Relaxed crystal structures

ZnSc2S4 (Fd-3m), relaxed in r2SCAN:
{"group": "Fd-3m", "origin": 2, "cell": {"a": 10.491}, "sites": [["Sc", "16d", 0.5, 0.5, 0.5], ["Zn", "8a", 0.125, 0.125, 0.125], ["S", "32e", 0.2545, 0.2545, 0.2545]]}

Lu2ZnS4 (Fd-3m), relaxed in r2SCAN:
{"group": "Fd-3m", "origin": 2, "cell": {"a": 10.784}, "sites": [["Lu", "16d", 0.5, 0.5, 0.5], ["Zn", "8a", 0.125, 0.125, 0.125], ["S", "32e", 0.2525, 0.2525, 0.2525]]}

ZnSc2S4 (Imma), relaxed in r2SCAN:
{"group": "Imma", "cell": {"a": 7.466, "b": 7.507, "c": 9.915}, "sites": [["Sc", "4a", 0, 0, 0], ["Sc", "4d", 0.25, 0.25, 0.75], ["Zn", "4b", 0, 0, 0.5], ["S", "8h", 0, 0.9867, 0.259], ["S", "8i", 0.2409, 0.25, 1.0063]]}

CdSc2S4 (Imma), relaxed in r2SCAN:
{"group": "Imma", "cell": {"a": 7.556, "b": 7.637, "c": 10.35}, "sites": [["Sc", "4a", 0, 0, 0], ["Sc", "4d", 0.25, 0.25, 0.75], ["Cd", "4b", 0, 0, 0.5], ["S", "8h", 0, 0.9818, 0.247], ["S", "8i", 0.2363, 0.25, 0.9998]]}

ZnSc2S4 (P4/mmm), relaxed in r2SCAN:
{"group": "P4/mmm", "cell": {"a": 5.168, "c": 5.082}, "sites": [["Sc", "2e", 0, 0.5, 0.5], ["Zn", "1c", 0.5, 0.5, 0], ["S", "1d", 0.5, 0.5, 0.5], ["S", "1b", 0, 0, 0.5], ["S", "2f", 0, 0.5, 0]]}

Lu2CdS4 (I-42d), relaxed in r2SCAN:
{"group": "I-42d", "cell": {"a": 9.032, "c": 7.909}, "sites": [["Lu", "8d", 0.272, 0.25, 0.125], ["Cd", "4a", 0, 0, 0], ["S", "16e", 0.0498, 0.264, 0.8911]]}

La2CdS4 (I-42d), relaxed in r2SCAN:
{"group": "I-42d", "cell": {"a": 8.59, "c": 9.024}, "sites": [["La", "8d", 0.3564, 0.25, 0.125], ["Cd", "4a", 0, 0, 0], ["S", "16e", 0.0681, 0.2999, 0.9364]]}

CdSc2S4 (Cmcm), relaxed in r2SCAN:
{"group": "Cmcm", "cell": {"a": 3.673, "b": 12.061, "c": 12.838}, "sites": [["Cd", "4c", 0, 0.3882, 0.25], ["Sc", "8f", 0, 0.1335, 0.0693], ["S", "4c", 0, 0.04, 0.25], ["S", "4b", 0, 0.5, 0], ["S", "8f", 0, 0.2281, 0.6149]]}

CaSc2S4 (Cmcm), relaxed in r2SCAN:
{"group": "Cmcm", "cell": {"a": 3.73, "b": 12.241, "c": 12.745}, "sites": [["Ca", "4c", 0, 0.3877, 0.25], ["Sc", "8f", 0, 0.1344, 0.069], ["S", "4c", 0, 0.0533, 0.25], ["S", "4b", 0, 0.5, 0], ["S", "8f", 0, 0.2296, 0.6138]]}

HgSc2S4 (Fd-3m), relaxed in r2SCAN:
{"group": "Fd-3m", "origin": 2, "cell": {"a": 10.792}, "sites": [["Sc", "16d", 0.5, 0.5, 0.5], ["Hg", "8a", 0.125, 0.125, 0.125], ["S", "32e", 0.2609, 0.2609, 0.2609]]}
